Relaxed surfaces of ZrTaN (P4/nmm)

Miller indices refer to the conventional cell with roughly a = 3.3 Å, c = 7.9 Å. A slab's termination, or an adsorbate's site, needn't be the most stable one. Unless it was free, the lattice is the bulk crystal's, which may come from another functional.

A (110) slab (8 N, 8 Ta and 8 Zr atoms), relaxed in r2SCAN:
24
Lattice="4.7231 0 0 0 7.7792 0 0 0 22.0846" pbc="T T F"
Ta 2.362 3.19 7.449
Ta 0 4.589 7.449
N 2.362 1.115 7.55
N 0 6.664 7.55
Zr 0 1.109 7.664
Zr 2.362 6.67 7.664
N 0 1.069 9.839
Ta 0 3.255 9.835
Ta 2.362 4.525 9.835
N 2.362 6.711 9.839
Zr 2.362 1.204 9.931
Zr 0 6.576 9.931
N 2.362 1.069 12.246
Zr 0 1.204 12.154
Ta 2.362 3.255 12.249
Ta 0 4.525 12.249
Zr 2.362 6.576 12.154
N 0 6.711 12.246
Zr 2.362 1.109 14.421
Zr 0 6.67 14.421
N 0 1.115 14.535
N 2.362 6.664 14.535
Ta 0 3.19 14.635
Ta 2.362 4.589 14.635

A (110) slab with CO added as an adsorbate (1 C, 16 N, 1 O, 16 Ta and 16 Zr atoms), relaxed in r2SCAN with the first 24 atoms held:
50
Lattice="4.7231 7.7792 0 -4.7231 7.7792 0 0 0 22.0846" pbc="T T F"
Ta 0 4.589 6.199
Ta -2.362 10.97 6.199
Ta 2.362 10.97 6.199
Ta 0 12.368 6.199
N 0 6.664 6.3
N -2.362 8.895 6.3
N 2.362 8.895 6.3
N 0 14.443 6.3
Zr 0 1.109 6.414
Zr -2.362 6.67 6.414
Zr 2.362 6.67 6.414
Zr 0 8.888 6.414
N 0 1.069 8.589
Ta 0 3.255 8.585
Ta -2.362 4.525 8.585
Ta 2.362 4.525 8.585
N -2.362 6.711 8.589
N 2.362 6.711 8.589
N 0 8.848 8.589
Ta 0 11.034 8.585
Zr 0 6.576 8.681
Zr -2.362 8.983 8.681
Zr 2.362 8.983 8.681
Zr 0 14.355 8.681
Zr 0.009 1.193 10.894
Zr -2.364 6.584 10.901
Zr 2.365 6.568 10.887
Zr -0.003 8.981 10.9
Ta -0.017 4.534 10.993
N 0.003 6.716 10.972
N 2.364 8.827 10.975
N -2.359 8.851 11.024
Ta -2.376 11.029 11.024
Ta 2.37 11.007 10.99
Ta 0.008 12.289 11.041
N -0.002 14.475 10.978
Zr -0.018 6.671 13.13
Zr 2.408 8.863 13.138
Zr 0.027 14.435 13.149
N 0.092 8.814 13.19
Zr -2.381 8.938 13.236
N -0.018 1.06 13.256
Ta -0.008 3.163 13.346
Ta -2.372 4.623 13.339
N -2.346 6.706 13.316
N 2.381 6.671 13.258
Ta 2.333 4.643 13.401
Ta -0.02 10.843 13.494
C -1.679 10.766 14.624
O 1.702 2.998 14.748

A (110) slab with CO added as an adsorbate (1 C, 16 N, 1 O, 16 Ta and 16 Zr atoms), relaxed in r2SCAN with the first 24 atoms held:
50
Lattice="4.7231 7.7792 0 -4.7231 7.7792 0 0 0 22.0846" pbc="T T F"
Ta 0 4.589 6.199
Ta -2.362 10.97 6.199
Ta 2.362 10.97 6.199
Ta 0 12.368 6.199
N 0 6.664 6.3
N -2.362 8.895 6.3
N 2.362 8.895 6.3
N 0 14.443 6.3
Zr 0 1.109 6.414
Zr -2.362 6.67 6.414
Zr 2.362 6.67 6.414
Zr 0 8.888 6.414
N 0 1.069 8.589
Ta 0 3.255 8.585
Ta -2.362 4.525 8.585
Ta 2.362 4.525 8.585
N -2.362 6.711 8.589
N 2.362 6.711 8.589
N 0 8.848 8.589
Ta 0 11.034 8.585
Zr 0 6.576 8.681
Zr -2.362 8.983 8.681
Zr 2.362 8.983 8.681
Zr 0 14.355 8.681
Zr 0.002 1.203 10.897
Zr -2.362 6.578 10.899
Zr 2.361 6.608 10.891
Zr -0.002 8.982 10.897
Ta 0.004 4.525 11.023
N 0.003 6.714 10.988
N -2.362 8.847 10.995
N 2.361 8.853 10.985
Ta -2.361 11.005 10.99
Ta 2.362 11.023 10.987
Ta -0.003 12.304 11.023
N -0.004 14.493 10.988
Zr -0.018 6.695 13.165
Zr -2.362 8.836 13.226
Zr 2.361 8.922 13.158
Zr 0.017 14.474 13.165
N -0.013 1.107 13.254
N -2.362 6.647 13.324
N 2.361 6.751 13.258
N 0.012 8.886 13.254
Ta 0.039 3.167 13.41
Ta -2.362 4.587 13.359
Ta 2.361 4.699 13.383
Ta -0.041 10.946 13.41
C -2.363 10.861 14.577
O -2.363 9.795 15.259

A (110) slab (16 N, 16 Ta and 16 Zr atoms), relaxed in HSE06+D4 with the first 24 atoms held:
48
Lattice="4.7231 7.7792 0 -4.7231 7.7792 0 0 0 22.0846" pbc="T T F"
Ta 0 4.589 6.199
Ta -2.362 10.97 6.199
Ta 2.362 10.97 6.199
Ta 0 12.368 6.199
N 0 6.664 6.3
N -2.362 8.895 6.3
N 2.362 8.895 6.3
N 0 14.443 6.3
Zr 0 1.109 6.414
Zr -2.362 6.67 6.414
Zr 2.362 6.67 6.414
Zr 0 8.888 6.414
N 0 1.069 8.589
Ta 0 3.255 8.585
Ta -2.362 4.525 8.585
Ta 2.362 4.525 8.585
N -2.362 6.711 8.589
N 2.362 6.711 8.589
N 0 8.848 8.589
Ta 0 11.034 8.585
Zr 0 6.576 8.681
Zr -2.362 8.983 8.681
Zr 2.362 8.983 8.681
Zr 0 14.355 8.681
Zr 0 1.179 10.871
Zr -2.362 6.601 10.871
Zr 2.362 6.601 10.871
Zr 0 8.958 10.871
Ta 0 4.539 10.973
N 0 6.71 10.968
N -2.362 8.849 10.968
N 2.362 8.849 10.968
Ta -2.362 11.019 10.973
Ta 2.362 11.019 10.973
Ta 0 12.318 10.973
N 0 14.489 10.968
Zr 0 6.688 13.123
Zr -2.362 8.871 13.123
Zr 2.362 8.871 13.123
Zr 0 14.467 13.123
N 0 1.115 13.239
N -2.362 6.664 13.239
N 2.362 6.664 13.239
N 0 8.894 13.239
Ta 0 3.174 13.332
Ta -2.362 4.606 13.332
Ta 2.362 4.606 13.332
Ta 0 10.953 13.332

A (110) slab with CO added as an adsorbate (1 C, 16 N, 1 O, 16 Ta and 16 Zr atoms), relaxed in HSE06+D4 with the first 24 atoms held:
50
Lattice="4.7231 7.7792 0 -4.7231 7.7792 0 0 0 22.0846" pbc="T T F"
Ta 0 4.589 6.199
Ta -2.362 10.97 6.199
Ta 2.362 10.97 6.199
Ta 0 12.368 6.199
N 0 6.664 6.3
N -2.362 8.895 6.3
N 2.362 8.895 6.3
N 0 14.443 6.3
Zr 0 1.109 6.414
Zr -2.362 6.67 6.414
Zr 2.362 6.67 6.414
Zr 0 8.888 6.414
N 0 1.069 8.589
Ta 0 3.255 8.585
Ta -2.362 4.525 8.585
Ta 2.362 4.525 8.585
N -2.362 6.711 8.589
N 2.362 6.711 8.589
N 0 8.848 8.589
Ta 0 11.034 8.585
Zr 0 6.576 8.681
Zr -2.362 8.983 8.681
Zr 2.362 8.983 8.681
Zr 0 14.355 8.681
Zr 0.009 1.171 10.859
Zr -2.361 6.603 10.869
Zr 2.362 6.585 10.856
N 0.003 6.715 10.942
N 2.362 8.826 10.943
Zr -0.005 8.963 10.865
N -0.003 14.472 10.948
Ta -0.02 4.536 10.974
N -2.359 8.853 10.993
Ta -2.376 11.025 10.995
Ta 2.372 10.998 10.963
Ta 0.014 12.295 11.025
Zr -0.013 6.682 13.079
N 0.087 8.809 13.143
Zr 2.406 8.85 13.084
Zr 0.019 14.46 13.1
N -0.018 1.062 13.209
N 2.381 6.672 13.209
Zr -2.38 8.929 13.176
Ta -0.003 3.153 13.307
Ta -2.382 4.64 13.279
N -2.354 6.704 13.27
Ta 2.334 4.648 13.35
Ta -0.026 10.828 13.453
C -1.689 10.765 14.551
O 1.704 3.019 14.693
